Relaxed structures from a DFT study of an adlayer of CH2CHCHCH2 on Rh(111)

They can include metastable forms and reference structures, such as a clean host or a free molecule. Learned potentials proposed many of the starting structures, and made any amorphous part.

A slab (C12H18Rh64), relaxed in rev-vdW-DF2 with the first 32 atoms held:
94
Lattice="10.7803 0 0 -5.3901 9.336 0 0 0 25" pbc="T T F"
Rh 0 1.556 6
Rh 2.695 1.556 6
Rh 5.39 1.556 6
Rh 8.085 1.556 6
Rh -1.347 3.89 6
Rh 1.347 3.89 6
Rh 4.043 3.89 6
Rh 6.738 3.89 6
Rh -2.695 6.224 6
Rh 0 6.224 6
Rh 2.695 6.224 6
Rh 5.39 6.224 6
Rh -4.043 8.558 6
Rh -1.348 8.558 6
Rh 1.348 8.558 6
Rh 4.043 8.558 6
Rh 1.347 0.778 8.2
Rh 4.043 0.778 8.2
Rh 6.738 0.778 8.2
Rh 9.433 0.778 8.2
Rh 0 3.112 8.2
Rh 2.695 3.112 8.2
Rh 5.39 3.112 8.2
Rh 8.085 3.112 8.2
Rh -1.347 5.446 8.2
Rh 1.347 5.446 8.2
Rh 4.043 5.446 8.2
Rh 6.738 5.446 8.2
Rh -2.695 7.78 8.2
Rh 0 7.78 8.2
Rh 2.695 7.78 8.2
Rh 5.39 7.78 8.2
Rh 0.003 0.006 10.409
Rh 2.685 0.009 10.386
Rh 5.387 0.013 10.371
Rh -1.343 2.337 10.387
Rh 1.346 2.328 10.39
Rh 4.037 2.339 10.374
Rh 6.726 2.34 10.377
Rh -0.014 4.666 10.372
Rh 2.692 4.682 10.362
Rh 5.393 4.681 10.376
Rh 8.075 4.655 10.386
Rh -4.042 7.015 10.367
Rh -1.348 7.002 10.367
Rh 1.338 6.994 10.379
Rh 4.043 7.011 10.371
Rh 2.7 9.333 10.358
Rh 8.076 1.533 12.501
Rh 1.375 3.912 12.489
Rh 4.012 3.952 12.488
Rh -2.721 6.231 12.491
Rh -1.344 8.534 12.506
Rh 1.321 8.554 12.499
Rh 2.719 1.587 12.637
Rh -1.409 3.901 12.641
Rh 6.665 3.889 12.629
Rh -0.012 6.202 12.649
Rh 2.673 6.258 12.632
Rh 5.403 6.27 12.591
Rh -4.015 8.571 12.614
Rh 4.013 8.58 12.594
Rh 5.402 1.52 12.652
Rh 0.001 1.614 12.65
C 5.966 3.513 14.621
C 5.419 7.191 14.593
C 4.067 7.74 14.604
C 4.652 1.288 14.71
C 3.284 1.797 14.673
C 5.86 2.057 14.709
C -0.077 2.361 14.659
C -1.249 3.228 14.707
C -1.27 4.66 14.699
C -0.124 5.563 14.672
C 2.933 6.815 14.659
C -4.225 8.107 14.67
H 5.02 4.043 14.822
H 0.873 2.857 14.899
H 0.836 5.105 14.948
H 4.764 0.238 15.011
H 6.76 1.519 15.032
H 8.598 2.743 15.012
H 3.174 2.856 14.951
H -2.226 5.119 14.979
H 5.548 6.179 15.016
H -3.294 7.665 15.049
H 3.149 5.836 15.121
H 2.008 7.256 15.05
H 3.934 8.739 15.056
H -4.439 9.079 15.136
H 2.565 1.164 15.209
H -0.195 1.429 15.231
H 6.777 3.951 15.223
H -0.29 6.51 15.207

A slab (C12H18Rh64), relaxed in rev-vdW-DF2 with the first 32 atoms held:
94
Lattice="10.7803 0 0 -5.3901 9.336 0 0 0 25" pbc="T T F"
Rh 0 1.556 6
Rh 2.695 1.556 6
Rh 5.39 1.556 6
Rh 8.085 1.556 6
Rh -1.347 3.89 6
Rh 1.347 3.89 6
Rh 4.043 3.89 6
Rh 6.738 3.89 6
Rh -2.695 6.224 6
Rh 0 6.224 6
Rh 2.695 6.224 6
Rh 5.39 6.224 6
Rh -4.043 8.558 6
Rh -1.348 8.558 6
Rh 1.348 8.558 6
Rh 4.043 8.558 6
Rh 1.347 0.778 8.2
Rh 4.043 0.778 8.2
Rh 6.738 0.778 8.2
Rh 9.433 0.778 8.2
Rh 0 3.112 8.2
Rh 2.695 3.112 8.2
Rh 5.39 3.112 8.2
Rh 8.085 3.112 8.2
Rh -1.347 5.446 8.2
Rh 1.347 5.446 8.2
Rh 4.043 5.446 8.2
Rh 6.738 5.446 8.2
Rh -2.695 7.78 8.2
Rh 0 7.78 8.2
Rh 2.695 7.78 8.2
Rh 5.39 7.78 8.2
Rh 0.004 0.006 10.372
Rh 5.377 0.005 10.373
Rh 8.081 0.011 10.372
Rh 1.332 2.324 10.368
Rh 4.045 2.348 10.384
Rh 6.736 2.342 10.387
Rh 9.427 2.337 10.374
Rh -0.007 4.686 10.369
Rh 2.701 4.663 10.356
Rh 5.385 4.662 10.384
Rh 8.072 4.677 10.366
Rh -4.047 7.011 10.383
Rh -1.348 7.015 10.4
Rh 1.341 6.995 10.376
Rh 4.053 6.996 10.357
Rh -2.695 9.327 10.395
Rh 2.681 1.576 12.493
Rh 5.404 1.567 12.504
Rh -1.357 3.924 12.495
Rh 1.333 3.906 12.486
Rh -2.704 6.243 12.499
Rh 2.686 6.233 12.501
Rh 4.008 8.528 12.486
Rh 1.356 8.566 12.494
Rh 8.088 1.537 12.639
Rh 6.776 3.902 12.623
Rh 5.407 6.191 12.609
Rh -4.117 8.572 12.648
Rh -0.002 1.603 12.666
Rh 3.989 3.877 12.695
Rh 0.022 6.216 12.746
Rh -1.378 8.606 12.74
C 6.648 4.507 14.643
C 5.518 5.452 14.64
C -4.784 8.947 14.645
C 0.451 1.063 14.722
C 8.642 1.263 14.672
C -0.778 1.799 14.718
C 4.162 4.92 14.689
C -0.011 7.048 14.745
C 3.827 3.541 14.796
C -0.032 5.628 14.812
C -1.226 7.854 14.763
H 5.065 8.39 14.839
C -1.193 9.274 14.784
H 8.548 0.197 14.93
H 3.368 5.656 14.88
H 5.156 0.436 14.97
H -0.694 2.847 15.027
H 7.589 4.96 14.986
H -2.152 7.332 15.034
H 0.928 7.578 14.955
H 3.324 0.489 15.14
H 1.331 1.623 15.06
H 4.584 2.823 15.121
H 2.809 3.293 15.112
H -0.972 5.128 15.069
H 0.867 5.096 15.135
H 5.661 6.416 15.145
H 7.907 1.872 15.216
H 6.477 3.551 15.163
H -3.961 8.545 15.254

A slab (C16H24Rh64), relaxed in rev-vdW-DF2 with the first 32 atoms held:
104
Lattice="10.7803 0 0 -5.3901 9.336 0 0 0 25" pbc="T T F"
Rh 0 1.556 6
Rh 2.695 1.556 6
Rh 5.39 1.556 6
Rh 8.085 1.556 6
Rh -1.347 3.89 6
Rh 1.347 3.89 6
Rh 4.043 3.89 6
Rh 6.738 3.89 6
Rh -2.695 6.224 6
Rh 0 6.224 6
Rh 2.695 6.224 6
Rh 5.39 6.224 6
Rh -4.043 8.558 6
Rh -1.348 8.558 6
Rh 1.348 8.558 6
Rh 4.043 8.558 6
Rh 1.347 0.778 8.2
Rh 4.043 0.778 8.2
Rh 6.738 0.778 8.2
Rh 9.433 0.778 8.2
Rh 0 3.112 8.2
Rh 2.695 3.112 8.2
Rh 5.39 3.112 8.2
Rh 8.085 3.112 8.2
Rh -1.347 5.446 8.2
Rh 1.347 5.446 8.2
Rh 4.043 5.446 8.2
Rh 6.738 5.446 8.2
Rh -2.695 7.78 8.2
Rh 0 7.78 8.2
Rh 2.695 7.78 8.2
Rh 5.39 7.78 8.2
Rh 0.005 0.021 10.392
Rh 2.698 0.002 10.398
Rh 8.095 0.002 10.378
Rh -1.339 2.341 10.377
Rh 1.355 2.336 10.387
Rh 4.032 2.336 10.369
Rh 6.735 2.341 10.358
Rh -2.678 4.679 10.387
Rh 0.001 4.67 10.372
Rh 2.68 4.679 10.384
Rh 5.378 4.674 10.365
Rh -4.032 7.01 10.379
Rh -1.362 6.997 10.428
Rh 1.337 7 10.388
Rh 4.025 6.998 10.375
Rh -0.003 9.312 10.372
Rh 5.418 1.537 12.493
Rh 1.342 3.898 12.484
Rh 6.711 3.897 12.469
Rh 5.379 6.202 12.506
Rh 4.041 8.592 12.492
Rh 8.032 1.601 12.589
Rh -1.374 3.889 12.601
Rh 4.058 3.872 12.596
Rh -0.013 6.225 12.587
Rh -4.1 8.57 12.579
Rh -1.325 8.603 12.589
Rh 1.407 8.57 12.604
Rh -0.017 1.563 12.681
Rh 2.672 1.576 12.673
Rh 2.667 6.221 12.727
Rh -2.687 6.258 12.748
C 5.628 7.937 14.409
C 4.438 0.323 14.453
C 5.693 6.488 14.548
H 5.349 0.955 14.568
C 7.891 2.404 14.553
C -1.775 3.364 14.629
C 4.108 3.409 14.65
C 0.3 6.067 14.648
C 2.013 8.37 14.624
H 4.639 8.35 14.643
C 3.19 1.016 14.7
C 3.032 2.43 14.724
C -0.437 2.86 14.709
C 1.735 5.882 14.723
C 6.987 5.877 14.703
C 2.573 7.022 14.744
C -0.143 1.477 14.791
H 6.924 2.874 14.78
H 5.095 3.023 14.932
C -2.611 6.633 14.856
H 2.742 9.131 14.911
H 0.353 3.568 14.958
H 6.976 4.828 15.004
H 4.884 5.943 15.033
H -4.411 8.518 14.978
H -0.803 8.743 15.04
H 9.821 0.828 15.108
H 2.083 2.792 15.121
H -1.949 4.318 15.124
H 2.121 4.944 15.124
H -0.267 5.236 15.059
H -0.035 7.015 15.079
H -2.694 7.697 15.072
H 2.401 0.416 15.156
H 0.809 1.208 15.24
H 7.989 1.518 15.198
H 3.896 4.332 15.201
H 3.535 6.924 15.238
H 1.086 8.535 15.191
H -1.776 6.163 15.357

A slab (C16H24Rh64), relaxed in rev-vdW-DF2 with the first 32 atoms held:
104
Lattice="10.7803 0 0 -5.3901 9.336 0 0 0 25" pbc="T T F"
Rh 0 1.556 6
Rh 2.695 1.556 6
Rh 5.39 1.556 6
Rh 8.085 1.556 6
Rh -1.347 3.89 6
Rh 1.347 3.89 6
Rh 4.043 3.89 6
Rh 6.738 3.89 6
Rh -2.695 6.224 6
Rh 0 6.224 6
Rh 2.695 6.224 6
Rh 5.39 6.224 6
Rh -4.043 8.558 6
Rh -1.348 8.558 6
Rh 1.348 8.558 6
Rh 4.043 8.558 6
Rh 1.347 0.778 8.2
Rh 4.043 0.778 8.2
Rh 6.738 0.778 8.2
Rh 9.433 0.778 8.2
Rh 0 3.112 8.2
Rh 2.695 3.112 8.2
Rh 5.39 3.112 8.2
Rh 8.085 3.112 8.2
Rh -1.347 5.446 8.2
Rh 1.347 5.446 8.2
Rh 4.043 5.446 8.2
Rh 6.738 5.446 8.2
Rh -2.695 7.78 8.2
Rh 0 7.78 8.2
Rh 2.695 7.78 8.2
Rh 5.39 7.78 8.2
Rh -0.006 0.017 10.43
Rh 2.692 0.005 10.356
Rh 5.387 0.002 10.38
Rh 1.347 2.323 10.369
Rh 6.735 2.34 10.355
Rh 9.429 2.336 10.381
Rh 4.036 2.351 10.43
Rh -2.701 4.685 10.43
Rh -0.003 4.673 10.356
Rh 2.692 4.67 10.38
Rh 5.389 4.657 10.369
Rh -1.348 6.991 10.369
Rh 1.341 7.019 10.43
Rh 4.04 7.008 10.355
Rh 6.734 7.004 10.381
Rh 2.694 9.325 10.369
Rh 8.092 1.533 12.473
Rh 1.356 3.868 12.472
Rh 5.397 6.202 12.474
Rh -1.339 8.536 12.472
Rh 2.679 1.511 12.618
Rh 5.374 1.567 12.564
Rh 6.721 3.845 12.617
Rh -1.363 3.9 12.567
Rh -0.016 6.178 12.618
Rh 2.679 6.234 12.564
Rh 4.026 8.513 12.617
Rh -4.058 8.568 12.567
Rh -0.061 1.55 12.709
Rh 3.982 3.884 12.705
Rh -2.756 6.218 12.709
Rh 1.287 8.552 12.705
C 6.796 0.677 14.576
C 2.611 0.833 14.623
C 5.976 1.867 14.59
C 0.065 3 14.579
C 6.648 3.176 14.623
C -0.754 4.191 14.592
C 4.101 5.345 14.577
C -0.083 5.501 14.623
C 3.28 6.535 14.59
C -2.63 7.668 14.579
C 3.953 7.843 14.623
C -3.449 8.859 14.592
H 7.873 0.826 14.706
H 1.141 3.143 14.713
H 5.177 5.493 14.707
H -1.554 7.812 14.712
C -0.444 1.688 14.795
C 3.596 4.031 14.789
C -3.138 6.357 14.794
C 0.902 8.699 14.789
H 3.655 0.754 14.943
H 7.691 3.097 14.946
H 0.961 5.422 14.943
H 4.996 7.764 14.946
H 9.287 1.646 15.093
H 5.033 1.766 15.135
H 2.546 3.983 15.082
H -1.696 4.089 15.139
H 6.593 6.314 15.091
H 2.337 6.434 15.134
H -0.148 8.652 15.083
H -4.391 8.756 15.139
H 2.099 1.593 15.223
H 6.134 3.936 15.221
H -0.595 6.261 15.222
H 3.439 8.604 15.221
H 0.172 0.971 15.331
H 4.211 3.316 15.331
H -2.523 5.639 15.332
H 1.516 7.985 15.33

A slab (C16H24Rh64), relaxed in rev-vdW-DF2 with the first 32 atoms held:
104
Lattice="10.7803 0 0 -5.3901 9.336 0 0 0 25" pbc="T T F"
Rh 0 1.556 6
Rh 2.695 1.556 6
Rh 5.39 1.556 6
Rh 8.085 1.556 6
Rh -1.347 3.89 6
Rh 1.347 3.89 6
Rh 4.043 3.89 6
Rh 6.738 3.89 6
Rh -2.695 6.224 6
Rh 0 6.224 6
Rh 2.695 6.224 6
Rh 5.39 6.224 6
Rh -4.043 8.558 6
Rh -1.348 8.558 6
Rh 1.348 8.558 6
Rh 4.043 8.558 6
Rh 1.347 0.778 8.2
Rh 4.043 0.778 8.2
Rh 6.738 0.778 8.2
Rh 9.433 0.778 8.2
Rh 0 3.112 8.2
Rh 2.695 3.112 8.2
Rh 5.39 3.112 8.2
Rh 8.085 3.112 8.2
Rh -1.347 5.446 8.2
Rh 1.347 5.446 8.2
Rh 4.043 5.446 8.2
Rh 6.738 5.446 8.2
Rh -2.695 7.78 8.2
Rh 0 7.78 8.2
Rh 2.695 7.78 8.2
Rh 5.39 7.78 8.2
Rh 5.383 0.004 10.333
Rh 2.672 0.002 10.373
Rh 8.096 0.004 10.375
Rh 10.762 0.003 10.391
Rh 1.338 2.342 10.362
Rh 9.429 2.334 10.384
Rh 4.034 2.354 10.367
Rh 6.733 2.356 10.364
Rh -0.015 4.658 10.392
Rh 2.702 4.67 10.397
Rh 5.382 4.681 10.409
Rh 8.082 4.665 10.382
Rh -1.362 6.986 10.416
Rh 1.345 6.983 10.366
Rh 4.052 6.996 10.414
Rh 6.731 7.005 10.395
Rh 5.387 1.5 12.535
Rh 2.694 1.571 12.545
Rh 1.351 3.89 12.484
Rh 6.722 3.881 12.485
Rh -1.34 8.563 12.5
Rh 1.339 8.579 12.457
Rh 0.018 1.583 12.603
Rh 8.049 1.555 12.587
Rh 2.703 6.196 12.64
Rh 0.007 6.261 12.617
Rh 5.427 6.292 12.649
Rh -4.067 8.61 12.56
Rh 3.971 8.561 12.623
Rh -1.358 3.855 12.707
Rh -2.656 6.22 12.667
Rh 4.077 3.879 12.755
C 4.534 0.752 14.373
H -1.12 9.009 14.522
C 3.34 1.587 14.563
C 0.093 2.176 14.635
C 0.456 6.778 14.62
C 3.193 8.129 14.589
C -4.278 8.429 14.624
C 8.018 1.869 14.659
C 3.485 3.018 14.746
C 8.617 3.188 14.724
C -0.752 3.361 14.725
C 6.999 6.008 14.683
C 1.704 6.074 14.679
C 2.976 6.691 14.697
C 6.027 7.053 14.659
C 4.723 3.705 14.792
C -2.399 6.277 14.758
H 0.535 7.86 14.783
H 2.281 8.712 14.771
H 5.64 3.121 14.899
H 6.64 5.014 14.927
H 5.409 0.93 15.021
H 1.109 2.348 14.984
H 1.657 5.04 15.024
H -3.28 8.59 15.046
H -4.979 9.149 15.037
H 2.501 1.134 15.098
H 8.628 1.079 15.1
H 6.999 1.83 15.055
H 8.001 3.979 15.131
H -1.772 5.481 15.135
H 3.755 6.066 15.114
H -2.084 7.268 15.085
H -0.341 1.313 15.155
H 2.612 3.53 15.152
H -0.33 4.267 15.167
H 5.13 6.86 15.236
H 4.006 8.52 15.214
H 4.751 4.656 15.322
H -0.297 6.352 15.275

A slab (C20H30Rh64), relaxed in rev-vdW-DF2 with the first 32 atoms held:
114
Lattice="10.7803 0 0 -5.3901 9.336 0 0 0 25" pbc="T T F"
Rh 0 1.556 6
Rh 2.695 1.556 6
Rh 5.39 1.556 6
Rh 8.085 1.556 6
Rh -1.347 3.89 6
Rh 1.347 3.89 6
Rh 4.043 3.89 6
Rh 6.738 3.89 6
Rh -2.695 6.224 6
Rh 0 6.224 6
Rh 2.695 6.224 6
Rh 5.39 6.224 6
Rh -4.043 8.558 6
Rh -1.348 8.558 6
Rh 1.348 8.558 6
Rh 4.043 8.558 6
Rh 1.347 0.778 8.2
Rh 4.043 0.778 8.2
Rh 6.738 0.778 8.2
Rh 9.433 0.778 8.2
Rh 0 3.112 8.2
Rh 2.695 3.112 8.2
Rh 5.39 3.112 8.2
Rh 8.085 3.112 8.2
Rh -1.347 5.446 8.2
Rh 1.347 5.446 8.2
Rh 4.043 5.446 8.2
Rh 6.738 5.446 8.2
Rh -2.695 7.78 8.2
Rh 0 7.78 8.2
Rh 2.695 7.78 8.2
Rh 5.39 7.78 8.2
Rh -0.003 0.021 10.363
Rh 2.696 0.024 10.375
Rh 5.384 0.004 10.357
Rh 8.079 0.004 10.352
Rh 1.338 2.33 10.41
Rh 4.045 2.338 10.373
Rh 6.727 2.339 10.398
Rh 9.425 2.332 10.385
Rh -0.01 4.681 10.389
Rh 2.696 4.659 10.361
Rh 5.389 4.661 10.388
Rh 8.073 4.658 10.364
Rh -4.042 7.012 10.35
Rh -1.347 7.006 10.385
Rh 1.324 6.994 10.397
Rh 4.045 6.999 10.385
Rh -1.369 3.909 12.5
Rh 1.32 3.936 12.502
Rh -2.773 6.246 12.53
Rh 2.679 6.237 12.515
Rh -4.039 8.604 12.495
Rh -1.375 8.552 12.499
Rh 1.357 8.55 12.509
Rh 5.377 1.54 12.584
Rh 8.047 1.518 12.577
Rh 4.01 3.921 12.557
Rh 5.379 6.252 12.564
Rh 4.074 8.567 12.551
Rh -0.019 1.596 12.728
Rh 2.719 1.585 12.718
Rh 6.737 3.871 12.659
Rh -0.034 6.247 12.855
C 8.011 0.356 14.438
C 6.914 5.96 14.353
H 5.795 6.154 14.507
C 5.032 1.301 14.644
C 3.571 3.798 14.591
H -2.451 4.356 14.581
H 1.859 8.908 14.614
C 3.976 9.153 14.59
C -0.309 0.761 14.746
C 3.577 1.291 14.732
C -0.521 2.168 14.749
C 2.866 2.522 14.71
C 7.241 4.541 14.659
C -0.535 7.214 14.713
H -1.584 7.514 14.81
H 9.238 2.539 14.855
H 2.993 4.673 14.889
H 5.501 0.399 15.032
H 7.723 1.248 15.019
H 4.57 3.817 15.037
C -0.169 5.873 15.014
H -3.394 6.746 14.976
H 0.166 7.983 15.029
H 0.632 0.357 15.133
H 3.078 0.41 15.148
H 5.501 2.194 15.068
H 1.864 2.518 15.13
H -0.966 5.134 15.124
H 4.094 8.182 15.092
H 0.213 2.83 15.203
C 1.021 5.55 15.797
C 6.787 3.926 15.908
H 1.208 4.481 15.94
H 7.228 2.949 16.141
C 1.85 6.411 16.415
H 1.716 7.494 16.377
H 5.511 5.457 16.668
C 5.966 4.476 16.824
H 2.695 6.042 16.998
H -3.595 7.339 17.509
H 0.785 1.707 17.653
H 4.769 7.382 17.696
C -4.094 8.29 17.728
C 1.817 1.402 17.847
H 5.722 3.957 17.752
C 5.35 8.292 17.842
C 2.179 0.11 17.895
H 2.548 2.198 17.988
H -2.153 9.211 18.052
H 4.79 9.193 18.102

A slab (C20H30Rh64), relaxed in rev-vdW-DF2 with the first 32 atoms held:
114
Lattice="10.7803 0 0 -5.3901 9.336 0 0 0 25" pbc="T T F"
Rh 0 1.556 6
Rh 2.695 1.556 6
Rh 5.39 1.556 6
Rh 8.085 1.556 6
Rh -1.347 3.89 6
Rh 1.347 3.89 6
Rh 4.043 3.89 6
Rh 6.738 3.89 6
Rh -2.695 6.224 6
Rh 0 6.224 6
Rh 2.695 6.224 6
Rh 5.39 6.224 6
Rh -4.043 8.558 6
Rh -1.348 8.558 6
Rh 1.348 8.558 6
Rh 4.043 8.558 6
Rh 1.347 0.778 8.2
Rh 4.043 0.778 8.2
Rh 6.738 0.778 8.2
Rh 9.433 0.778 8.2
Rh 0 3.112 8.2
Rh 2.695 3.112 8.2
Rh 5.39 3.112 8.2
Rh 8.085 3.112 8.2
Rh -1.347 5.446 8.2
Rh 1.347 5.446 8.2
Rh 4.043 5.446 8.2
Rh 6.738 5.446 8.2
Rh -2.695 7.78 8.2
Rh 0 7.78 8.2
Rh 2.695 7.78 8.2
Rh 5.39 7.78 8.2
Rh 8.074 0 10.347
Rh 4.062 7.007 10.347
Rh 0.003 0.008 10.408
Rh 2.699 0.013 10.407
Rh 5.366 0 10.374
Rh -1.338 2.326 10.381
Rh 1.342 2.324 10.401
Rh 4.041 2.336 10.37
Rh 6.729 2.344 10.385
Rh -0.012 4.678 10.379
Rh 2.702 4.673 10.358
Rh 5.394 4.672 10.395
Rh 8.068 4.671 10.374
Rh -4.04 7.012 10.38
Rh -1.365 7.011 10.405
Rh 1.329 7.006 10.366
Rh 8.087 1.564 12.489
Rh -1.334 3.902 12.507
Rh 1.325 3.911 12.483
Rh 2.679 6.225 12.487
Rh -4.018 8.566 12.52
Rh 1.356 8.608 12.54
Rh 5.382 1.55 12.557
Rh 4.028 3.929 12.552
Rh -2.754 6.198 12.625
Rh 0.05 6.243 12.622
Rh 5.388 6.252 12.596
Rh 4.037 8.577 12.584
Rh 2.747 1.586 12.697
Rh 6.743 3.862 12.658
Rh -1.328 8.49 12.667
Rh 0.02 1.57 12.847
H 8.61 3.603 14.405
H 2.705 6.529 14.412
C 3.616 7.192 14.394
C 2.027 9.127 14.454
C 5.033 1.543 14.613
C 3.604 3.95 14.602
C 7.604 4.08 14.6
C -3.033 5.544 14.614
H -0.679 5.621 14.622
C 4.922 6.629 14.626
C 3.352 8.565 14.617
H 7.413 0.868 14.688
C 3.592 1.477 14.716
C 2.881 2.703 14.678
C -0.178 6.596 14.745
C -1.032 7.791 14.673
C 0.514 0.859 14.798
C -0.486 1.866 14.942
H 5.451 2.497 14.919
H 3.001 4.801 14.918
H -5.132 9.144 14.886
H -2.075 7.651 14.987
H 1.245 8.62 15.025
H 5.553 0.735 15.111
H 9.261 1.542 15.085
H 1.869 2.756 15.053
H 0.395 3.889 15.124
H 4.581 3.942 15.095
H 4.969 5.672 15.139
H 6.907 6.049 15.075
H 5.628 7.352 15.052
H 3.148 0.591 15.172
H 1.487 1.055 15.218
H -2.137 5.826 15.172
H -0.605 8.634 15.214
H 4.037 9.075 15.288
C -0.202 3.139 15.651
C 7.099 3.441 15.824
H 1.402 5.513 15.769
C 0.808 6.432 15.814
H 7.265 2.362 15.909
C -0.647 3.408 16.884
C 6.54 4.057 16.884
H 6.377 5.135 16.92
C 0.965 7.2 16.911
H 0.375 8.102 17.086
H -1.261 2.696 17.44
H -0.418 4.357 17.373
H 1.686 6.926 17.683
H 6.235 3.482 17.761

A slab (C20H30Rh64), relaxed in rev-vdW-DF2 with the first 32 atoms held:
114
Lattice="10.7803 0 0 -5.3901 9.336 0 0 0 25" pbc="T T F"
Rh 0 1.556 6
Rh 2.695 1.556 6
Rh 5.39 1.556 6
Rh 8.085 1.556 6
Rh -1.347 3.89 6
Rh 1.347 3.89 6
Rh 4.043 3.89 6
Rh 6.738 3.89 6
Rh -2.695 6.224 6
Rh 0 6.224 6
Rh 2.695 6.224 6
Rh 5.39 6.224 6
Rh -4.043 8.558 6
Rh -1.348 8.558 6
Rh 1.348 8.558 6
Rh 4.043 8.558 6
Rh 1.347 0.778 8.2
Rh 4.043 0.778 8.2
Rh 6.738 0.778 8.2
Rh 9.433 0.778 8.2
Rh 0 3.112 8.2
Rh 2.695 3.112 8.2
Rh 5.39 3.112 8.2
Rh 8.085 3.112 8.2
Rh -1.347 5.446 8.2
Rh 1.347 5.446 8.2
Rh 4.043 5.446 8.2
Rh 6.738 5.446 8.2
Rh -2.695 7.78 8.2
Rh 0 7.78 8.2
Rh 2.695 7.78 8.2
Rh 5.39 7.78 8.2
Rh -0.004 0.01 10.339
Rh -4.03 6.997 10.347
Rh 2.706 0.027 10.379
Rh 5.379 0.018 10.356
Rh 8.066 0.002 10.367
Rh 1.341 2.338 10.372
Rh 4.053 2.34 10.376
Rh 6.742 2.347 10.439
Rh 9.412 2.34 10.382
Rh 8.091 4.645 10.405
Rh -0.018 4.679 10.421
Rh 2.694 4.66 10.357
Rh 5.407 4.659 10.395
Rh -1.35 7 10.376
Rh 1.325 6.995 10.37
Rh 4.046 7.005 10.379
Rh 0.002 1.526 12.518
Rh 1.342 3.92 12.489
Rh 4.015 3.932 12.546
Rh -2.758 6.239 12.544
Rh 2.684 6.245 12.507
Rh 1.335 8.544 12.482
Rh 4.038 8.541 12.533
Rh -4.05 8.594 12.479
Rh -1.391 8.552 12.511
Rh 8.023 1.52 12.627
Rh 5.363 1.555 12.62
Rh 5.38 6.268 12.559
Rh 2.709 1.577 12.704
Rh -1.309 3.833 12.655
Rh 6.735 3.904 12.737
Rh -0.023 6.209 12.777
C 6.831 6.147 14.329
C -0.295 7.599 14.435
C 3.422 3.951 14.549
H 5.723 6.434 14.464
C 9.324 0.7 14.567
C -0.365 1.641 14.578
C -0.673 3.081 14.602
H -1.282 8.1 14.575
C 7.963 1.102 14.702
C 3.447 1.448 14.747
C 4.907 1.458 14.683
C 2.73 2.675 14.676
H 0.545 8.259 14.677
H 4.183 8.967 14.732
H 8.136 4.527 14.777
C 7.065 4.748 14.753
H 2.815 4.824 14.803
H 0.185 3.684 14.903
H -3.427 6.955 14.88
H 7.264 0.315 14.977
H 0.558 1.267 15.035
H 4.402 4.007 15.031
C -0.181 6.27 14.955
H 5.359 0.58 15.145
H 5.366 2.373 15.069
H 1.716 2.688 15.064
H 2.94 0.584 15.191
H 7.75 2.059 15.18
H -1.535 3.337 15.236
H -1.108 5.729 15.168
C 0.938 5.903 15.824
C 6.469 4.272 16.007
H 2.01 7.757 15.995
H 0.934 4.871 16.191
C 1.928 6.703 16.264
H 6.818 3.296 16.364
H 5.238 5.936 16.545
C 5.622 4.948 16.808
H 2.702 6.31 16.926
H 5.481 8.927 16.962
H -3.918 7.725 17.302
C -4.28 8.754 17.32
C 1.884 0.421 17.764
H 5.281 4.522 17.753
C 1.504 1.83 17.868
H 2.334 2.545 17.864
H -0.611 1.636 18.043
C 0.253 2.302 17.988
H 2.913 0.186 18.062
H 0.055 3.372 18.05
